Relaxed crystal structures

CaPo (Fm-3m), relaxed in r2SCAN+rVV10:
{"group": "Fm-3m", "cell": {"a": 6.502}, "sites": [["Ca", "4a", 0, 0, 0], ["Po", "4b", 0.5, 0.5, 0.5]]}

CaPo (F-43m), relaxed in r2SCAN+rVV10:
{"group": "F-43m", "cell": {"a": 7.209}, "sites": [["Ca", "4a", 0, 0, 0], ["Po", "4c", 0.25, 0.25, 0.25]]}

SrPo (Fm-3m), relaxed in r2SCAN+rVV10:
{"group": "Fm-3m", "cell": {"a": 6.811}, "sites": [["Sr", "4a", 0, 0, 0], ["Po", "4b", 0.5, 0.5, 0.5]]}

CsAlPo2 (I4/mcm), relaxed in r2SCAN+rVV10:
{"group": "I4/mcm", "cell": {"a": 9.254, "c": 7.272}, "sites": [["Cs", "4a", 0, 0, 0.25], ["Al", "4b", 0, 0.5, 0.25], ["Po", "8h", 0.1582, 0.6582, 0]]}

CsYPo2 (R-3m), relaxed in r2SCAN+rVV10:
{"group": "R-3m", "cell": {"a": 4.603, "c": 27.092}, "sites": [["Cs", "3a", 0, 0, 0], ["Y", "3b", 0, 0, 0.5], ["Po", "6c", 0, 0, 0.2315]]}

Mg2PoSe (I-42d), relaxed in r2SCAN+rVV10:
{"group": "I-42d", "cell": {"a": 6.286, "c": 12.452}, "sites": [["Se", "4a", 0, 0, 0], ["Po", "4b", 0, 0, 0.5], ["Mg", "8d", 0.2131, 0.25, 0.125]]}
